Relaxed surfaces of Ta3W (Fm-3m)

Miller indices refer to the conventional cell with roughly a = 6.6 Å. A slab's termination, or an adsorbate's site, needn't be the most stable one. Unless it was free, the lattice is the bulk crystal's, which may come from another functional.

A (110) slab with C added as an adsorbate (1 C, 24 Ta and 8 W atoms), relaxed in RPBE with the first 16 atoms held:
33
Lattice="4.6608 6.5913 0 -4.6608 6.5913 0 0 0 21.8912" pbc="T T F"
Ta 0 0 6.224
Ta 0 6.591 6.224
Ta -2.33 4.928 6.292
Ta 2.33 4.928 6.292
Ta -2.33 8.254 6.292
Ta 2.33 8.254 6.292
W 0 3.296 6.377
W 0 9.887 6.377
Ta 0 1.641 8.53
Ta -2.33 3.296 8.535
Ta 2.33 3.296 8.535
Ta 0 4.951 8.53
W -2.33 6.591 8.504
W 2.33 6.591 8.504
Ta 0 8.232 8.53
Ta 0 11.542 8.53
Ta -2.33 4.859 10.807
Ta 2.33 5.007 10.81
W 0.021 3.296 10.882
Ta -4.634 6.595 10.857
Ta -0.026 6.595 10.857
Ta -2.33 8.259 10.891
Ta 2.33 8.251 10.885
W -0.021 9.888 10.882
Ta 0.116 1.64 13.107
Ta -0.021 4.966 13.11
W -2.33 6.251 13.073
W 2.33 6.67 13.061
Ta -0.116 8.231 13.107
Ta 0.021 11.558 13.11
Ta 2.33 3.656 13.222
Ta 2.33 9.806 13.239
C -2.33 8.215 13.459

A (110) slab (24 Ta and 8 W atoms), relaxed in RPBE with the first 16 atoms held:
32
Lattice="4.6608 6.5913 0 -4.6608 6.5913 0 0 0 21.8912" pbc="T T F"
Ta 0 0 6.224
Ta 0 6.591 6.224
Ta -2.33 4.928 6.292
Ta 2.33 4.928 6.292
Ta -2.33 8.254 6.292
Ta 2.33 8.254 6.292
W 0 3.296 6.377
W 0 9.887 6.377
Ta 0 1.641 8.53
Ta -2.33 3.296 8.535
Ta 2.33 3.296 8.535
Ta 0 4.951 8.53
W -2.33 6.591 8.504
W 2.33 6.591 8.504
Ta 0 8.232 8.53
Ta 0 11.542 8.53
W 0 3.294 10.883
Ta -2.33 4.932 10.857
Ta 2.33 4.935 10.86
Ta 0 6.589 10.852
Ta -2.33 8.245 10.86
Ta 2.33 8.243 10.859
W 0 9.885 10.883
Ta 0 13.181 10.852
W -2.33 6.581 13.013
W 2.33 6.589 13.01
Ta 0.004 1.624 13.094
Ta -0.002 4.958 13.092
Ta -0.004 8.215 13.094
Ta 0.002 11.55 13.092
Ta 2.33 3.295 13.162
Ta 2.33 9.878 13.159

A (110) slab with CO added as an adsorbate (1 C, 1 O, 24 Ta and 8 W atoms), relaxed in RPBE with the first 16 atoms held:
34
Lattice="4.6608 6.5913 0 -4.6608 6.5913 0 0 0 21.8912" pbc="T T F"
Ta 0 0 6.224
Ta 0 6.591 6.224
Ta -2.33 4.928 6.292
Ta 2.33 4.928 6.292
Ta -2.33 8.254 6.292
Ta 2.33 8.254 6.292
W 0 3.296 6.377
W 0 9.887 6.377
Ta 0 1.641 8.53
Ta -2.33 3.296 8.535
Ta 2.33 3.296 8.535
Ta 0 4.951 8.53
W -2.33 6.591 8.504
W 2.33 6.591 8.504
Ta 0 8.232 8.53
Ta 0 11.542 8.53
Ta -4.654 6.588 10.824
Ta 0.007 6.595 10.824
W 0.001 3.296 10.888
Ta -2.333 4.94 10.868
Ta 2.335 4.929 10.87
Ta 2.328 8.243 10.868
Ta -2.326 8.254 10.87
W 0.007 9.887 10.93
W -2.333 6.617 13.006
W 2.328 6.567 13.006
Ta 0.012 1.617 13.131
Ta 0.012 4.975 13.13
Ta 0.042 8.155 13.108
Ta 0.042 11.619 13.108
Ta 2.285 9.887 13.189
Ta -2.277 9.887 13.308
C 0.712 3.296 14.451
O -0.637 3.295 14.635

A (110) slab with CO added as an adsorbate (1 C, 1 O, 24 Ta and 8 W atoms), relaxed in RPBE with the first 16 atoms held:
34
Lattice="4.6608 6.5913 0 -4.6608 6.5913 0 0 0 21.8912" pbc="T T F"
Ta 0 0 6.224
Ta 0 6.591 6.224
Ta -2.33 4.928 6.292
Ta 2.33 4.928 6.292
Ta -2.33 8.254 6.292
Ta 2.33 8.254 6.292
W 0 3.296 6.377
W 0 9.887 6.377
Ta 0 1.641 8.53
Ta -2.33 3.296 8.535
Ta 2.33 3.296 8.535
Ta 0 4.951 8.53
W -2.33 6.591 8.504
W 2.33 6.591 8.504
Ta 0 8.232 8.53
Ta 0 11.542 8.53
Ta -2.32 8.246 10.829
Ta 2.335 8.239 10.831
W 0.002 3.292 10.894
Ta -2.328 4.935 10.857
Ta 2.336 4.929 10.892
Ta 0.005 6.58 10.86
W -0.006 9.886 10.893
Ta -0.002 13.177 10.868
W -2.303 6.628 13.032
W 2.376 6.64 13.021
Ta 0.003 1.655 13.089
Ta 0 8.197 13.085
Ta -0.044 11.546 13.137
Ta 0.094 4.941 13.22
Ta -2.274 9.817 13.177
Ta 2.329 9.868 13.175
C -1.61 5.036 14.366
O -2.937 4.946 14.63

A (110) slab (12 Ta and 4 W atoms), relaxed in r2SCAN:
16
Lattice="4.6148 0 0 0 6.5263 0 0 0 21.8222" pbc="T T F"
Ta 0 0 7.469
Ta 2.307 1.646 7.542
Ta 2.307 4.881 7.542
W 0 3.263 7.621
W 2.307 0 9.734
Ta 0 1.626 9.759
Ta 2.307 3.263 9.762
Ta 0 4.901 9.759
Ta 0 0 12.06
Ta 2.307 1.638 12.064
W 0 3.263 12.088
Ta 2.307 4.889 12.064
W 2.307 0 14.201
Ta 0 1.618 14.28
Ta 0 4.909 14.28
Ta 2.307 3.263 14.353

A (110) slab with C added as an adsorbate (1 C, 24 Ta and 8 W atoms), relaxed in r2SCAN with the first 16 atoms held:
33
Lattice="4.6148 6.5263 0 -4.6148 6.5263 0 0 0 21.8222" pbc="T T F"
Ta 0 0 6.219
Ta 0 6.526 6.219
Ta -2.307 4.881 6.292
Ta 2.307 4.881 6.292
Ta -2.307 8.172 6.292
Ta 2.307 8.172 6.292
W 0 3.263 6.371
W 0 9.789 6.371
Ta 0 1.626 8.509
Ta -2.307 3.263 8.512
Ta 2.307 3.263 8.512
Ta 0 4.901 8.509
W -2.307 6.526 8.484
W 2.307 6.526 8.484
Ta 0 8.152 8.509
Ta 0 11.427 8.509
W 0.021 3.263 10.834
Ta -2.307 4.81 10.758
Ta 2.307 4.957 10.762
Ta -4.589 6.529 10.811
Ta -0.025 6.529 10.811
Ta -2.307 8.175 10.843
Ta 2.307 8.168 10.836
W -0.021 9.789 10.834
Ta 0.108 1.621 13.043
Ta -0.02 4.914 13.042
W -2.307 6.184 13.01
W 2.307 6.606 13
Ta -0.108 8.147 13.043
Ta 0.02 11.441 13.042
Ta 2.307 3.625 13.159
Ta 2.307 9.706 13.177
C -2.307 8.133 13.391

A (110) slab (24 Ta and 8 W atoms), relaxed in r2SCAN with the first 16 atoms held:
32
Lattice="4.6148 6.5263 0 -4.6148 6.5263 0 0 0 21.8222" pbc="T T F"
Ta 0 0 6.219
Ta 0 6.526 6.219
Ta -2.307 4.881 6.292
Ta 2.307 4.881 6.292
Ta -2.307 8.172 6.292
Ta 2.307 8.172 6.292
W 0 3.263 6.371
W 0 9.789 6.371
Ta 0 1.626 8.509
Ta -2.307 3.263 8.512
Ta 2.307 3.263 8.512
Ta 0 4.901 8.509
W -2.307 6.526 8.484
W 2.307 6.526 8.484
Ta 0 8.152 8.509
Ta 0 11.427 8.509
Ta 0 0 10.804
W 0 3.263 10.834
Ta -2.307 4.887 10.81
Ta 2.307 4.888 10.811
Ta 0 6.526 10.804
Ta -2.307 8.165 10.81
Ta 2.307 8.164 10.811
W 0 9.789 10.834
W -2.307 6.526 12.946
W 2.307 6.527 12.945
Ta 0.001 1.613 13.024
Ta -0.001 4.914 13.024
Ta -0.001 8.139 13.024
Ta 0.001 11.44 13.024
Ta -2.307 3.263 13.094
Ta 2.307 3.264 13.094

A (110) slab with O added as an adsorbate (1 O, 24 Ta and 8 W atoms), relaxed in r2SCAN with the first 16 atoms held:
33
Lattice="4.6148 6.5263 0 -4.6148 6.5263 0 0 0 21.8222" pbc="T T F"
Ta 0 0 6.219
Ta 0 6.526 6.219
Ta -2.307 4.881 6.292
Ta 2.307 4.881 6.292
Ta -2.307 8.172 6.292
Ta 2.307 8.172 6.292
W 0 3.263 6.371
W 0 9.789 6.371
Ta 0 1.626 8.509
Ta -2.307 3.263 8.512
Ta 2.307 3.263 8.512
Ta 0 4.901 8.509
W -2.307 6.526 8.484
W 2.307 6.526 8.484
Ta 0 8.152 8.509
Ta 0 11.427 8.509
W -0.008 3.263 10.828
Ta -2.316 4.882 10.82
Ta 2.301 4.893 10.816
Ta -0.01 6.524 10.791
Ta 4.605 6.528 10.791
Ta -2.313 8.16 10.816
Ta 2.298 8.171 10.82
W 0.003 9.789 10.856
W -2.329 6.5 12.949
W 2.286 6.552 12.949
Ta -0.063 8.053 13.047
Ta -0.063 11.526 13.047
Ta -0.024 1.674 13.08
Ta -0.024 4.852 13.08
Ta -2.216 9.789 13.076
Ta 2.113 9.789 13.185
O -0.719 3.263 14.179

A (110) slab with O added as an adsorbate (1 O, 24 Ta and 8 W atoms), relaxed in r2SCAN with the first 16 atoms held:
33
Lattice="4.6148 6.5263 0 -4.6148 6.5263 0 0 0 21.8222" pbc="T T F"
Ta 0 0 6.219
Ta 0 6.526 6.219
Ta -2.307 4.881 6.292
Ta 2.307 4.881 6.292
Ta -2.307 8.172 6.292
Ta 2.307 8.172 6.292
W 0 3.263 6.371
W 0 9.789 6.371
Ta 0 1.626 8.509
Ta -2.307 3.263 8.512
Ta 2.307 3.263 8.512
Ta 0 4.901 8.509
W -2.307 6.526 8.484
W 2.307 6.526 8.484
Ta 0 8.152 8.509
Ta 0 11.427 8.509
W 0 3.263 10.816
Ta -2.302 4.888 10.818
Ta 2.302 4.888 10.818
Ta 0 6.554 10.786
Ta -2.312 8.165 10.818
Ta 2.312 8.165 10.818
Ta 0 13.025 10.786
W 0 9.789 10.861
W -2.307 6.526 12.947
W 2.307 6.526 12.947
Ta 0 1.612 13.054
Ta 0 4.915 13.054
Ta 0 8.144 13.054
Ta -2.273 9.79 13.124
Ta 2.273 9.79 13.124
Ta 0 11.435 13.054
O 0 3.263 14.194

A (110) slab with CO added as an adsorbate (1 C, 1 O, 24 Ta and 8 W atoms), relaxed in r2SCAN with the first 16 atoms held:
34
Lattice="4.6148 6.5263 0 -4.6148 6.5263 0 0 0 21.8222" pbc="T T F"
Ta 0 0 6.219
Ta 0 6.526 6.219
Ta -2.307 4.881 6.292
Ta 2.307 4.881 6.292
Ta -2.307 8.172 6.292
Ta 2.307 8.172 6.292
W 0 3.263 6.371
W 0 9.789 6.371
Ta 0 1.626 8.509
Ta -2.307 3.263 8.512
Ta 2.307 3.263 8.512
Ta 0 4.901 8.509
W -2.307 6.526 8.484
W 2.307 6.526 8.484
Ta 0 8.152 8.509
Ta 0 11.427 8.509
W 0 3.263 10.841
Ta -2.311 4.894 10.82
Ta 2.312 4.881 10.823
Ta -4.609 6.523 10.776
Ta 0.006 6.53 10.776
Ta -2.303 8.172 10.823
Ta 2.304 8.159 10.82
W 0.008 9.789 10.882
W 2.303 6.499 12.943
W -2.311 6.554 12.943
Ta 0.041 8.07 13.044
Ta 0.041 11.509 13.044
Ta 0.008 1.602 13.062
Ta 0.008 4.924 13.062
Ta 2.257 9.789 13.128
Ta -2.252 9.789 13.247
C 0.698 3.263 14.372
O -0.647 3.263 14.502

A (110) slab with CO added as an adsorbate (1 C, 1 O, 24 Ta and 8 W atoms), relaxed in r2SCAN with the first 16 atoms held:
34
Lattice="4.6148 6.5263 0 -4.6148 6.5263 0 0 0 21.8222" pbc="T T F"
Ta 0 0 6.219
Ta 0 6.526 6.219
Ta -2.307 4.881 6.292
Ta 2.307 4.881 6.292
Ta -2.307 8.172 6.292
Ta 2.307 8.172 6.292
W 0 3.263 6.371
W 0 9.789 6.371
Ta 0 1.626 8.509
Ta -2.307 3.263 8.512
Ta 2.307 3.263 8.512
Ta 0 4.901 8.509
W -2.307 6.526 8.484
W 2.307 6.526 8.484
Ta 0 8.152 8.509
Ta 0 11.427 8.509
W 0.003 3.26 10.847
Ta -2.306 4.888 10.81
Ta 2.313 4.88 10.844
Ta 0.005 6.514 10.815
Ta 4.61 6.521 10.821
Ta -2.298 8.165 10.779
Ta 2.31 8.158 10.784
W -0.009 9.788 10.844
Ta -0.001 1.641 13.026
W -2.285 6.56 12.968
W 2.352 6.576 12.963
Ta -0.003 8.113 13.019
Ta -2.25 9.711 13.117
Ta 2.301 9.772 13.106
Ta -0.049 11.432 13.073
Ta 0.101 4.888 13.154
C -1.598 4.985 14.284
O -2.926 4.917 14.496

A (110) slab with N added as an adsorbate (1 N, 24 Ta and 8 W atoms), relaxed in r2SCAN with the first 16 atoms held:
33
Lattice="4.6148 6.5263 0 -4.6148 6.5263 0 0 0 21.8222" pbc="T T F"
Ta 0 0 6.219
Ta 0 6.526 6.219
Ta -2.307 4.881 6.292
Ta 2.307 4.881 6.292
Ta -2.307 8.172 6.292
Ta 2.307 8.172 6.292
W 0 3.263 6.371
W 0 9.789 6.371
Ta 0 1.626 8.509
Ta -2.307 3.263 8.512
Ta 2.307 3.263 8.512
Ta 0 4.901 8.509
W -2.307 6.526 8.484
W 2.307 6.526 8.484
Ta 0 8.152 8.509
Ta 0 11.427 8.509
W 0.014 3.264 10.835
Ta -2.307 4.814 10.772
Ta 2.307 4.951 10.774
Ta -4.591 6.527 10.809
Ta -0.024 6.527 10.809
Ta -2.307 8.176 10.828
Ta 2.307 8.165 10.837
W -0.014 9.79 10.835
Ta 0.096 1.619 13.025
W -2.307 6.215 13.004
W 2.307 6.604 13.004
Ta -0.096 8.145 13.025
Ta -0.03 4.912 13.051
Ta 0.03 11.438 13.051
Ta 2.307 3.612 13.16
Ta 2.307 9.698 13.184
N -2.307 8.156 13.323

A (110) slab with N added as an adsorbate (1 N, 24 Ta and 8 W atoms), relaxed in r2SCAN with the first 16 atoms held:
33
Lattice="4.6148 6.5263 0 -4.6148 6.5263 0 0 0 21.8222" pbc="T T F"
Ta 0 0 6.219
Ta 0 6.526 6.219
Ta -2.307 4.881 6.292
Ta 2.307 4.881 6.292
Ta -2.307 8.172 6.292
Ta 2.307 8.172 6.292
W 0 3.263 6.371
W 0 9.789 6.371
Ta 0 1.626 8.509
Ta -2.307 3.263 8.512
Ta 2.307 3.263 8.512
Ta 0 4.901 8.509
W -2.307 6.526 8.484
W 2.307 6.526 8.484
Ta 0 8.152 8.509
Ta 0 11.427 8.509
W 0 3.263 10.843
Ta -2.284 4.893 10.817
Ta 2.284 4.893 10.817
Ta 0 6.594 10.764
Ta -2.331 8.159 10.817
Ta 2.331 8.159 10.817
Ta 0 12.985 10.764
W 0 9.789 10.862
W -2.307 6.526 12.988
W 2.307 6.526 12.988
Ta 0 1.282 13.104
Ta -2.163 3.263 13.087
Ta 2.163 3.263 13.087
Ta 0 5.244 13.104
Ta 0 8.246 13.103
Ta 0 11.333 13.103
N 0 3.263 13.4
